Relaxed structures from a DFT study of S substituting for Ni at the coincidence interface of Pnma NiSi(010) with two sheets of graphene

They can include metastable forms and reference structures, such as a clean host or a free molecule. Learned potentials proposed many of the starting structures, and made any amorphous part.

A periodic cell (C84Ni65Si65), relaxed in r2SCAN+rVV10 with the first 58 atoms held:
214
Lattice="5.0979 5.5565 0 -10.1958 11.1131 0 0.3987 -1.5391 21.9629" pbc="T T T"
C 0.135 -0.316 16.065
C -0.919 0.656 16.063
C 1.834 1.535 16.065
C -0.594 2.065 16.065
C 0.781 2.507 16.068
C -3.021 2.595 16.069
C -1.647 3.036 16.068
C 3.533 3.387 16.069
C 1.106 3.917 16.067
C -1.322 4.446 16.077
C 2.48 4.359 16.07
C 0.053 4.889 16.073
C -3.749 4.976 16.093
C -2.375 5.417 16.093
C 2.805 5.77 16.07
C -4.802 5.947 16.101
C 0.378 6.3 16.075
C 1.752 6.742 16.068
C -2.049 6.828 16.102
C -0.675 7.27 16.094
C -4.477 7.357 16.11
C -3.103 7.799 16.105
C -6.905 7.886 16.104
C -5.531 8.328 16.111
C -0.35 8.68 16.095
C -7.959 8.858 16.09
C 1.024 9.122 16.084
C -2.778 9.209 16.11
C -5.206 9.739 16.106
C -1.403 9.651 16.106
C -3.831 10.181 16.111
C -7.634 10.268 16.077
C -6.26 10.71 16.086
C -1.078 11.061 16.106
C -8.687 11.239 16.065
C -3.506 11.59 16.111
C -2.132 12.033 16.112
C -5.935 12.12 16.08
C -4.56 12.562 16.097
C -6.988 13.09 16.068
C -4.235 13.972 16.084
C -5.289 14.943 16.072
Si -0.189 -0.457 19.531
Si -2.741 3.088 19.543
Si 2.358 3.109 19.535
Si -5.304 5.098 19.546
Si -0.199 5.089 19.543
Si -2.754 8.647 19.548
Si -7.851 8.66 19.534
Si -5.306 10.656 19.54
Ni 0.627 1.664 19.604
Ni -1.927 6.532 19.612
Ni 3.173 6.527 19.611
Ni -4.482 7.213 19.619
Ni 0.625 7.204 19.621
Ni -7.029 12.102 19.615
Ni -1.935 12.096 19.614
Ni -4.481 12.772 19.607
Si -5.729 6.563 0.842
Si -3.178 10.254 0.841
Si -5.73 12.134 0.842
Si -0.616 1.012 0.861
Ni -2.303 2.509 0.885
Ni 0.247 3.206 0.889
Si -3.17 4.694 0.851
Si 1.924 4.717 0.859
Si -0.62 6.55 0.859
Ni -7.409 8.076 0.881
Ni -2.306 8.06 0.875
Ni 0.247 8.745 0.88
Ni -4.858 8.755 0.872
Si -8.278 10.279 0.855
Ni -7.407 13.639 0.888
Ni -4.856 14.326 0.881
Si -1.35 3.779 2.544
Ni -4.774 5.282 2.517
Ni -2.223 5.962 2.527
Ni 2.885 5.982 2.54
Si -3.916 7.463 2.51
Si 1.194 7.474 2.536
Si -1.361 9.335 2.52
Si -6.459 9.369 2.512
Ni -9.865 10.872 2.547
Ni -4.773 10.863 2.513
Ni -2.228 11.527 2.513
Ni -7.319 11.552 2.53
Si -3.911 13.045 2.521
Si -6.456 14.919 2.536
Si 1.192 1.948 2.551
Ni 0.332 5.291 2.551
Si -0.625 1.019 4.22
Ni -2.309 2.513 4.207
Ni 0.244 3.207 4.228
Si -3.182 4.692 4.191
Si 1.938 4.724 4.226
Si -5.737 6.556 4.17
Si -0.64 6.552 4.202
Ni -2.332 8.05 4.163
Ni -7.407 8.09 4.151
Ni -4.874 8.743 4.168
Ni 0.23 8.739 4.185
Si -3.198 10.235 4.156
Si -8.261 10.293 4.207
Si -5.716 12.145 4.185
Ni -7.399 13.655 4.205
Ni -4.849 14.335 4.18
Ni -4.801 5.264 5.829
Ni 0.318 5.282 5.85
Si -1.395 9.309 5.837
Si -6.44 9.382 5.827
Ni -4.771 10.878 5.849
Ni -2.263 11.517 5.774
Si -3.89 13.078 5.843
Si 1.211 1.948 5.901
Si -1.389 3.778 5.91
Si 3.778 3.792 5.89
Ni -2.258 5.955 5.851
Ni 2.881 5.988 5.912
Si -3.954 7.458 5.854
Si 1.208 7.492 5.872
Ni -9.858 10.879 5.862
Ni -7.285 11.578 5.859
Si -5.907 6.498 7.423
Ni -7.429 8.179 7.435
Si -3.189 10.188 7.441
Ni 0.232 3.187 7.549
Si -0.635 6.575 7.476
Ni -2.38 8.035 7.472
Ni 0.209 8.768 7.462
Si -8.25 10.333 7.543
Ni -4.796 14.335 7.516
Si -0.64 1.018 7.591
Ni 2.862 2.53 7.566
Ni -2.341 2.576 7.623
Si 1.92 4.674 7.559
Si -3.261 4.803 7.637
Ni -4.892 8.682 7.56
Si -5.604 12.172 7.587
Ni -5.125 5.184 9.043
Ni 0.351 5.306 9.038
Ni 0.401 -0.268 9.124
Si 1.214 1.849 9.125
Si -1.405 3.969 9.142
Ni 2.869 5.962 9.073
Ni -2.132 6.174 9.145
Ni -4.563 10.888 9.101
Ni -7.21 11.578 9.066
Si 3.763 3.849 9.2
Si -4.072 7.235 9.16
Si 1.101 7.424 9.207
Si -6.419 9.514 9.204
Si -3.716 13.077 9.309
Si -1.111 8.529 9.41
Ni -6.364 7.312 9.515
Si -2.285 10.825 9.606
Ni -4.84 14.451 10.729
C 0.334 -0.467 12.644
C 3.725 3.23 12.646
C -8.801 9.671 12.631
C -5.414 13.364 12.631
C -4.027 13.808 12.639
C 0.66 0.941 12.656
C 2.033 1.378 12.651
C -1.769 1.465 12.675
C -0.395 1.909 12.669
C -2.822 2.436 12.704
C 2.352 2.786 12.655
C -0.071 3.317 12.681
C -2.497 3.845 12.716
C 1.302 3.759 12.669
C -1.123 4.288 12.707
C 4.054 4.645 12.663
C -3.549 4.816 12.738
C 1.628 5.169 12.677
C 3.001 5.614 12.669
C -0.797 5.696 12.721
C 0.575 6.139 12.707
C -3.223 6.225 12.748
C -1.85 6.667 12.743
C 0.902 7.549 12.723
C -6.702 7.722 12.718
C -3.95 8.605 12.748
C -6.376 9.137 12.696
C -5.003 9.578 12.718
C -7.424 10.11 12.659
C -4.681 10.986 12.702
C -3.303 11.43 12.737
C -7.107 11.517 12.651
C -5.736 11.951 12.66
C -2.97 12.83 12.71
C -5.647 6.752 12.752
C -4.275 7.196 12.753
C -1.524 8.076 12.76
C -0.15 8.52 12.752
C -2.577 9.047 12.766
C 0.176 9.929 12.753
C -2.25 10.457 12.764
C -0.876 10.901 12.767
Si -3.485 5.943 21.145
Si -6.044 7.803 21.149
Si -3.49 11.514 21.149
Si 1.608 0.407 21.154
Si -0.929 2.23 21.151
Ni -4.373 3.761 21.158
Ni 0.727 3.762 21.158
Ni -1.822 4.416 21.165
Ni 3.283 4.427 21.164
Si 1.616 5.942 21.152
Si -0.936 7.793 21.15
Ni -9.472 9.333 21.16
Ni -4.381 9.328 21.156
Ni -6.928 9.988 21.157
Ni -1.83 9.98 21.159
Si -6.034 13.359 21.153

A slab (C84Ni64SSi65), relaxed in r2SCAN+rVV10 with the first 58 atoms held:
214
Lattice="5.0979 5.5565 0 -10.1958 11.1131 0 0 0 31.92" pbc="T T F"
C -0.594 2.065 9.863
C 0.781 2.507 9.867
C -1.647 3.036 9.866
C 1.106 3.917 9.866
C -1.322 4.446 9.875
C 2.48 4.359 9.868
C 0.053 4.889 9.871
C -3.749 4.976 9.891
C -2.375 5.417 9.891
C 2.805 5.77 9.868
C -4.802 5.947 9.9
C 4.179 6.213 9.862
C 0.378 6.3 9.873
C 1.752 6.742 9.866
C -2.049 6.828 9.9
C -0.675 7.27 9.892
C -4.477 7.357 9.908
C -3.103 7.799 9.903
C -6.905 7.886 9.902
C 2.077 8.152 9.867
C -5.531 8.328 9.909
C -0.35 8.68 9.893
C -7.959 8.858 9.888
C 1.024 9.122 9.882
C -2.778 9.209 9.908
C -5.206 9.739 9.904
C -1.403 9.651 9.904
C -3.831 10.181 9.909
C -7.634 10.268 9.876
C -6.26 10.71 9.884
C -1.078 11.061 9.904
C -8.687 11.239 9.863
C -3.506 11.59 9.909
C -2.132 12.033 9.91
C -5.935 12.12 9.878
C -8.362 12.648 9.864
C -4.56 12.562 9.895
C -6.988 13.09 9.866
C -4.235 13.972 9.882
C -6.663 14.5 9.867
C -5.289 14.943 9.87
C -4.963 16.354 9.863
Si -2.741 3.088 13.341
Si 2.358 3.109 13.333
Si -0.199 5.089 13.341
Si -2.754 8.647 13.346
Si -7.851 8.66 13.332
Si -5.306 10.656 13.338
Si -0.206 10.655 13.345
Si -5.287 16.213 13.329
Ni 0.627 1.664 13.402
Ni -1.927 6.532 13.411
Ni 3.173 6.527 13.409
Ni -4.482 7.213 13.417
Ni 0.625 7.204 13.419
Ni -7.029 12.102 13.413
Ni -1.935 12.096 13.412
Ni -4.481 12.772 13.406
C 0.415 1.023 6.505
C -0.639 1.996 6.505
C 2.114 2.875 6.505
C -0.313 3.404 6.506
C 1.061 3.848 6.505
C -2.741 3.933 6.512
C -1.367 4.377 6.51
C 3.814 4.727 6.505
C -3.795 4.906 6.518
C 1.386 5.256 6.506
C 2.76 5.7 6.505
C -1.042 5.785 6.512
C 0.332 6.229 6.51
C -3.469 6.315 6.52
C -5.897 6.844 6.523
C -2.095 6.758 6.518
C 3.085 7.108 6.505
C -4.523 7.288 6.523
C 0.658 7.638 6.512
C -6.95 7.817 6.521
C 2.032 8.082 6.51
C -1.77 8.167 6.52
C -0.396 8.611 6.518
C -4.197 8.696 6.524
C -2.824 9.14 6.524
C -6.625 9.225 6.519
C -5.251 9.669 6.522
C -0.071 10.019 6.52
C -7.679 10.198 6.514
C -2.498 10.548 6.524
C -1.124 10.992 6.523
C -4.926 11.077 6.519
C -3.552 11.521 6.522
C -7.353 11.607 6.511
C -5.979 12.05 6.514
C -8.407 12.58 6.506
C -3.226 12.93 6.519
C -5.654 13.459 6.511
C -4.28 13.903 6.514
C -6.708 14.432 6.506
C -3.955 15.311 6.511
C -5.008 16.284 6.506
Si -0.93 2.231 14.946
Si -3.485 5.943 14.944
Si 1.616 5.942 14.949
Si -6.044 7.805 14.946
Si -0.936 7.795 14.945
Si -3.489 11.515 14.948
Si -6.034 13.361 14.949
Ni 0.729 3.762 14.955
Ni -1.823 4.416 14.963
Ni 3.282 4.427 14.961
Ni -4.378 9.329 14.95
Ni 0.727 9.317 14.953
Ni -6.928 9.989 14.957
Ni -1.83 9.981 14.958
Si -8.588 11.521 14.953
Ni -4.372 14.889 14.956
Ni 0.643 1.664 16.649
Si -2.772 3.149 16.608
Si 2.322 3.175 16.616
Si -0.22 5.008 16.619
Ni -1.903 6.521 16.631
Ni 3.196 6.526 16.642
Ni -4.458 7.212 16.63
Ni 0.644 7.202 16.637
Si -7.879 8.736 16.614
Si -2.776 8.711 16.599
Si -5.326 10.593 16.603
Si -0.228 10.578 16.602
Ni -7.003 12.1 16.647
Ni -1.905 12.095 16.641
Ni -4.457 12.783 16.642
Si -5.314 16.14 16.621
Si -0.953 2.236 18.306
Ni 0.732 3.749 18.313
Ni -1.826 4.417 18.28
Ni 3.282 4.439 18.294
Si -3.514 5.922 18.273
Si 1.594 5.934 18.296
Si -6.049 7.83 18.271
Si -0.96 7.793 18.281
Ni -4.366 9.322 18.271
Ni 0.726 9.298 18.276
Ni -6.917 10.009 18.282
Ni -1.823 9.982 18.27
Si -8.604 11.518 18.309
Si -3.505 11.502 18.282
Si -6.053 13.379 18.296
Ni -4.363 14.887 18.306
Ni -1.93 6.509 19.926
Ni -4.467 7.197 19.934
Ni 0.63 7.195 19.946
Si -2.791 8.694 19.92
Si -5.311 10.597 19.944
Si -0.233 10.565 19.933
Ni -1.895 12.103 19.903
Ni -4.444 12.791 19.942
Ni 0.641 1.661 19.988
Si -2.78 3.15 19.952
Si 2.339 3.18 19.981
Si -0.248 5.013 19.956
Ni 3.187 6.527 19.971
Si -7.85 8.748 19.96
Ni -6.998 12.109 19.954
Si -5.328 16.149 19.971
Ni -1.85 9.964 21.549
Ni 0.71 3.737 21.592
Ni -1.857 4.401 21.624
Si -3.539 5.912 21.616
Si 1.602 5.95 21.636
Si -6.032 7.842 21.589
Si -0.986 7.753 21.608
Ni -4.354 9.335 21.622
Ni 0.703 9.27 21.596
Ni -6.878 10.039 21.613
Si -3.471 11.521 21.58
Si -6.037 13.368 21.63
Ni -4.359 14.893 21.598
Si -0.994 2.226 21.677
Ni 3.277 4.445 21.68
Si -8.58 11.512 21.656
Ni -1.971 6.48 23.249
Ni 0.605 7.206 23.243
Si -2.753 8.633 23.223
Si -0.394 10.527 23.181
Ni -1.931 12.194 23.199
Ni -4.408 12.81 23.192
Ni 0.632 1.623 23.309
Si 2.279 3.141 23.288
Si -0.227 5.014 23.251
Ni -4.478 7.139 23.31
Si -7.834 8.779 23.271
Si -5.197 10.642 23.342
Ni -6.928 12.108 23.341
Si -2.868 3.246 23.413
Ni 3.165 6.576 23.398
Si -5.313 16.125 23.354
Ni 0.756 3.745 24.82
Ni 3.274 4.396 24.807
Ni 0.325 9.18 24.795
Ni -4.148 9.329 24.822
Ni -6.799 10.008 24.793
Si -1.007 2.418 24.917
Ni -1.737 4.62 24.911
Si -3.696 5.665 24.928
Si -8.568 11.409 24.898
Si -6.042 13.43 24.935
Ni -4.26 14.832 24.901
Si 1.508 5.863 24.987
Si -5.973 7.95 24.995
Si -3.278 11.465 24.983
Si -0.708 6.962 25.206
Ni -0.893 11.299 25.281
Si -1.911 9.241 25.493
S -4.355 12.948 26.302

A slab (C84Ni64SSi65), relaxed in r2SCAN+rVV10 with the first 58 atoms held:
214
Lattice="5.0979 5.5565 0 -10.1958 11.1131 0 0 0 31.92" pbc="T T F"
C -0.594 2.065 9.863
C 0.781 2.507 9.867
C -1.647 3.036 9.866
C 1.106 3.917 9.866
C -1.322 4.446 9.875
C 2.48 4.359 9.868
C 0.053 4.889 9.871
C -3.749 4.976 9.891
C -2.375 5.417 9.891
C 2.805 5.77 9.868
C -4.802 5.947 9.9
C 4.179 6.213 9.862
C 0.378 6.3 9.873
C 1.752 6.742 9.866
C -2.049 6.828 9.9
C -0.675 7.27 9.892
C -4.477 7.357 9.908
C -3.103 7.799 9.903
C -6.905 7.886 9.902
C 2.077 8.152 9.867
C -5.531 8.328 9.909
C -0.35 8.68 9.893
C -7.959 8.858 9.888
C 1.024 9.122 9.882
C -2.778 9.209 9.908
C -5.206 9.739 9.904
C -1.403 9.651 9.904
C -3.831 10.181 9.909
C -7.634 10.268 9.876
C -6.26 10.71 9.884
C -1.078 11.061 9.904
C -8.687 11.239 9.863
C -3.506 11.59 9.909
C -2.132 12.033 9.91
C -5.935 12.12 9.878
C -8.362 12.648 9.864
C -4.56 12.562 9.895
C -6.988 13.09 9.866
C -4.235 13.972 9.882
C -6.663 14.5 9.867
C -5.289 14.943 9.87
C -4.963 16.354 9.863
Si -2.741 3.088 13.341
Si 2.358 3.109 13.333
Si -0.199 5.089 13.341
Si -2.754 8.647 13.346
Si -7.851 8.66 13.332
Si -5.306 10.656 13.338
Si -0.206 10.655 13.345
Si -5.287 16.213 13.329
Ni 0.627 1.664 13.402
Ni -1.927 6.532 13.411
Ni 3.173 6.527 13.409
Ni -4.482 7.213 13.417
Ni 0.625 7.204 13.419
Ni -7.029 12.102 13.413
Ni -1.935 12.096 13.412
Ni -4.481 12.772 13.406
C 0.498 1.046 6.503
C -0.555 2.018 6.503
C 2.197 2.898 6.503
C -0.23 3.427 6.503
C 1.144 3.871 6.503
C -2.658 3.956 6.51
C -1.284 4.4 6.508
C 3.897 4.75 6.503
C -3.711 4.929 6.515
C 1.469 5.279 6.504
C 2.843 5.723 6.503
C -0.958 5.808 6.51
C -3.386 6.337 6.518
C 0.416 6.252 6.508
C -2.012 6.781 6.516
C -5.814 6.867 6.521
C 3.168 7.131 6.503
C -4.439 7.31 6.521
C 0.741 7.66 6.51
C -6.867 7.84 6.519
C 2.115 8.104 6.507
C -1.687 8.19 6.518
C -0.313 8.633 6.515
C -4.114 8.719 6.521
C -6.542 9.248 6.517
C -2.74 9.163 6.521
C -5.168 9.692 6.519
C -8.969 9.777 6.509
C 0.013 10.042 6.517
C -7.595 10.221 6.512
C -2.415 10.571 6.521
C -1.041 11.015 6.521
C -4.843 11.1 6.517
C -3.469 11.544 6.52
C -7.27 11.629 6.509
C -5.896 12.073 6.512
C -8.324 12.602 6.505
C -3.143 12.952 6.517
C -5.571 13.482 6.509
C -4.197 13.925 6.512
C -6.624 14.455 6.505
C -4.925 16.307 6.505
Si -0.929 2.232 14.948
Si -3.484 5.945 14.944
Si -6.043 7.806 14.944
Si -0.936 7.797 14.945
Si -3.491 11.513 14.947
Si -6.035 13.36 14.949
Ni 0.73 3.765 14.957
Ni -1.822 4.419 14.959
Ni 3.282 4.428 14.96
Si 1.619 5.947 14.954
Ni -4.378 9.328 14.951
Ni 0.728 9.32 14.954
Ni -6.929 9.988 14.954
Ni -1.83 9.982 14.958
Si -8.588 11.52 14.951
Ni -4.373 14.888 14.956
Si -2.77 3.159 16.609
Si 2.326 3.171 16.614
Si -0.22 5.019 16.613
Ni -1.903 6.528 16.636
Ni 3.199 6.531 16.649
Ni -4.459 7.212 16.631
Ni 0.646 7.211 16.64
Si -7.877 8.732 16.61
Si -2.778 8.715 16.602
Si -5.329 10.586 16.605
Si -0.222 10.581 16.605
Ni -7.003 12.095 16.643
Ni -1.904 12.093 16.634
Ni -4.458 12.779 16.639
Si -5.317 16.139 16.62
Ni 0.645 1.662 16.651
Si -0.951 2.254 18.299
Ni 0.735 3.757 18.297
Ni -1.818 4.431 18.281
Ni 3.281 4.437 18.295
Si -3.509 5.936 18.284
Si 1.592 5.941 18.297
Si -6.056 7.815 18.282
Si -0.95 7.81 18.279
Ni -4.37 9.313 18.275
Ni 0.733 9.311 18.284
Ni -6.917 9.998 18.289
Ni -1.823 9.99 18.265
Si -8.598 11.506 18.304
Si -3.513 11.495 18.276
Si -6.056 13.371 18.295
Ni -4.365 14.877 18.3
Ni -1.906 6.535 19.926
Ni 3.192 6.536 19.95
Ni -4.461 7.209 19.945
Si -2.783 8.72 19.925
Si -0.238 10.578 19.938
Ni -1.919 12.092 19.916
Ni -4.457 12.77 19.937
Ni 0.644 1.655 19.969
Si -2.767 3.166 19.957
Si 2.332 3.168 19.967
Si -0.236 5.017 19.957
Ni 0.635 7.212 19.956
Si -7.866 8.729 19.954
Si -5.315 10.584 19.95
Ni -6.997 12.1 19.962
Si -5.325 16.146 19.962
Ni 0.726 3.744 21.606
Ni -1.829 4.426 21.639
Ni 3.273 4.437 21.633
Si -3.474 5.938 21.582
Si 1.607 5.937 21.607
Si -6.082 7.803 21.599
Si -1.002 7.805 21.631
Ni -4.373 9.307 21.606
Ni 0.72 9.307 21.592
Ni -6.899 10.002 21.624
Ni -1.849 9.995 21.569
Si -8.579 11.507 21.649
Si -3.505 11.519 21.639
Ni -4.374 14.873 21.595
Si -0.968 2.234 21.652
Si -6.021 13.341 21.654
Ni -4.486 7.179 23.167
Ni 0.617 7.22 23.18
Si -0.258 10.612 23.181
Ni 0.641 1.627 23.298
Si 2.317 3.142 23.29
Si -0.225 5.048 23.267
Ni -1.945 6.55 23.333
Ni 3.165 6.571 23.333
Si -7.875 8.718 23.251
Si -2.817 8.689 23.254
Si -5.252 10.558 23.311
Ni -6.967 12.1 23.326
Ni -1.903 12.099 23.291
Ni -4.424 12.776 23.286
Si -5.342 16.148 23.289
Si -2.85 3.202 23.36
Ni 0.756 3.74 24.786
Ni -1.775 4.534 24.845
Ni 3.259 4.483 24.8
Ni 0.463 9.299 24.789
Ni -6.9 9.975 24.809
Ni -4.319 14.89 24.806
Si -1.001 2.379 24.89
Si -3.619 5.819 24.882
Ni -4.408 9.18 24.909
Si -8.607 11.429 24.925
Si 1.489 5.884 24.97
Si -1.775 9.87 25.013
Si -6.116 13.548 24.966
Si -0.573 7.173 25.181
Si -6.319 7.845 25.182
Ni -5.184 11.606 25.322
Si -2.993 11.847 25.409
S -4.402 7.345 26.286

A slab (C84Ni65Si65), relaxed in r2SCAN+rVV10 with the first 58 atoms held:
214
Lattice="5.0979 5.5565 0 -10.1958 11.1131 0 0 0 31.92" pbc="T T F"
C -0.594 2.065 9.863
C 0.781 2.507 9.867
C -1.647 3.036 9.866
C 1.106 3.917 9.866
C -1.322 4.446 9.875
C 2.48 4.359 9.868
C 0.053 4.889 9.871
C -3.749 4.976 9.891
C -2.375 5.417 9.891
C 2.805 5.77 9.868
C -4.802 5.947 9.9
C 4.179 6.213 9.862
C 0.378 6.3 9.873
C 1.752 6.742 9.866
C -2.049 6.828 9.9
C -0.675 7.27 9.892
C -4.477 7.357 9.908
C -3.103 7.799 9.903
C -6.905 7.886 9.902
C 2.077 8.152 9.867
C -5.531 8.328 9.909
C -0.35 8.68 9.893
C -7.959 8.858 9.888
C 1.024 9.122 9.882
C -2.778 9.209 9.908
C -5.206 9.739 9.904
C -1.403 9.651 9.904
C -3.831 10.181 9.909
C -7.634 10.268 9.876
C -6.26 10.71 9.884
C -1.078 11.061 9.904
C -8.687 11.239 9.863
C -3.506 11.59 9.909
C -2.132 12.033 9.91
C -5.935 12.12 9.878
C -8.362 12.648 9.864
C -4.56 12.562 9.895
C -6.988 13.09 9.866
C -4.235 13.972 9.882
C -6.663 14.5 9.867
C -5.289 14.943 9.87
C -4.963 16.354 9.863
Si -2.741 3.088 13.341
Si 2.358 3.109 13.333
Si -0.199 5.089 13.341
Si -2.754 8.647 13.346
Si -7.851 8.66 13.332
Si -5.306 10.656 13.338
Si -0.206 10.655 13.345
Si -5.287 16.213 13.329
Ni 0.627 1.664 13.402
Ni -1.927 6.532 13.411
Ni 3.173 6.527 13.409
Ni -4.482 7.213 13.417
Ni 0.625 7.204 13.419
Ni -7.029 12.102 13.413
Ni -1.935 12.096 13.412
Ni -4.481 12.772 13.406
C 0.311 1.068 6.502
C -0.743 2.041 6.502
C 2.01 2.921 6.502
C -0.418 3.45 6.503
C 0.956 3.894 6.503
C -2.845 3.979 6.51
C -1.471 4.423 6.508
C 3.709 4.773 6.502
C -3.899 4.952 6.515
C 1.282 5.302 6.503
C 2.656 5.746 6.503
C -1.146 5.831 6.51
C 0.228 6.275 6.508
C -3.573 6.36 6.518
C -2.2 6.804 6.516
C -6.001 6.889 6.52
C 2.981 7.154 6.503
C -4.627 7.333 6.52
C 0.553 7.683 6.51
C -7.055 7.862 6.518
C 1.927 8.127 6.507
C -1.874 8.213 6.518
C -4.302 8.742 6.52
C -0.5 8.656 6.516
C -2.928 9.185 6.52
C -6.729 9.271 6.515
C -5.355 9.715 6.518
C -0.175 10.065 6.517
C -7.783 10.244 6.51
C -2.602 10.594 6.52
C -1.228 11.038 6.52
C -5.03 11.123 6.515
C -3.656 11.567 6.518
C -7.457 11.652 6.507
C -6.084 12.096 6.51
C -8.511 12.625 6.503
C -3.331 12.975 6.515
C -5.758 13.504 6.507
C -4.384 13.948 6.51
C -6.812 14.477 6.503
C -4.059 15.357 6.507
C -5.113 16.33 6.503
Si -0.933 2.233 14.948
Si -3.485 5.946 14.946
Si -6.041 7.805 14.944
Si -0.937 7.795 14.946
Si -3.49 11.514 14.947
Si -6.032 13.361 14.948
Ni 0.727 3.765 14.955
Ni -1.825 4.419 14.961
Ni 3.28 4.429 14.961
Si 1.617 5.948 14.954
Ni -4.377 9.328 14.95
Ni 0.728 9.319 14.951
Ni -6.927 9.988 14.956
Ni -1.828 9.982 14.955
Si -8.587 11.521 14.951
Ni -4.371 14.889 14.956
Ni 0.642 1.666 16.647
Si -2.778 3.163 16.614
Si 2.322 3.174 16.612
Si -0.225 5.016 16.615
Ni -1.905 6.526 16.638
Ni -4.457 7.211 16.637
Ni 0.641 7.211 16.641
Si -7.871 8.729 16.61
Si -2.774 8.715 16.601
Si -5.324 10.59 16.602
Si -0.224 10.576 16.607
Ni -7 12.098 16.641
Ni -1.901 12.091 16.632
Ni -4.453 12.779 16.645
Si -5.316 16.147 16.615
Ni 3.193 6.533 16.65
Si -0.953 2.255 18.297
Ni 0.73 3.757 18.3
Ni -1.827 4.427 18.291
Ni 3.28 4.441 18.287
Si -3.513 5.928 18.284
Si 1.584 5.939 18.297
Si -6.054 7.814 18.284
Si -0.962 7.799 18.29
Ni -4.364 9.314 18.27
Ni 0.724 9.308 18.294
Ni -6.912 10 18.279
Ni -1.818 9.985 18.273
Si -8.598 11.508 18.297
Si -3.494 11.494 18.279
Si -6.054 13.381 18.285
Ni -4.361 14.884 18.289
Ni -1.93 6.525 19.942
Ni 3.19 6.535 19.94
Ni -4.46 7.204 19.935
Si -2.783 8.714 19.933
Si -5.306 10.589 19.939
Ni -6.992 12.104 19.943
Ni -1.903 12.099 19.937
Ni -4.449 12.782 19.916
Ni 0.645 1.659 19.966
Si -2.794 3.161 19.962
Si 2.338 3.168 19.957
Si -0.242 5.019 19.959
Ni 0.621 7.207 19.955
Si -7.855 8.739 19.951
Si -0.238 10.57 19.964
Si -5.322 16.149 19.955
Si -0.979 2.235 21.64
Ni 0.73 3.733 21.596
Ni -1.854 4.425 21.61
Ni 3.28 4.436 21.623
Si 1.608 5.929 21.596
Si -6.017 7.827 21.598
Si -1.005 7.79 21.636
Ni -4.356 9.324 21.616
Ni 0.691 9.302 21.631
Ni -6.883 10.025 21.607
Ni -1.858 9.977 21.6
Si -8.569 11.511 21.636
Si -3.509 11.534 21.611
Si -6.021 13.353 21.629
Ni -4.362 14.887 21.584
Si -3.547 5.947 21.653
Ni -1.929 6.469 23.234
Ni 0.636 7.191 23.192
Ni -1.928 12.16 23.174
Ni -4.43 12.822 23.23
Ni 0.643 1.63 23.272
Si 2.328 3.145 23.29
Si -2.813 3.184 23.317
Si -0.218 5.011 23.257
Ni 3.158 6.563 23.331
Si -2.828 8.686 23.287
Si -7.853 8.763 23.265
Si -0.409 10.535 23.302
Si -5.25 10.595 23.295
Ni -6.955 12.116 23.316
Si -5.342 16.143 23.286
Ni -4.522 7.138 23.39
Ni 0.759 3.712 24.789
Ni -1.76 4.46 24.838
Ni 3.265 4.476 24.809
Ni 0.541 9.204 24.78
Ni -6.868 10.028 24.833
Ni -4.313 14.893 24.808
Si -0.98 2.317 24.911
Si -3.668 5.642 24.933
Ni -4.416 9.29 24.927
Si -8.62 11.439 24.907
Si 1.479 5.852 24.999
Si -6.218 7.859 25.031
Si -6.092 13.538 24.969
Si -0.541 7.173 25.193
Ni -2.716 7.573 25.283
Ni -5.013 11.645 25.292
Si -1.684 9.567 25.399
Si -2.785 11.676 25.351
